Relaxed crystal structures

Pd3Te8 (R-3m), relaxed in r2SCAN:
{"group": "R-3m", "cell": {"a": 4.096, "c": 59.036}, "sites": [["Pd", "3a", 0, 0, 0], ["Pd", "6c", 0, 0, 0.0875], ["Te", "6c", 0, 0, 0.3562], ["Te", "6c", 0, 0, 0.7317], ["Te", "6c", 0, 0, 0.4453], ["Te", "6c", 0, 0, 0.8162]]}
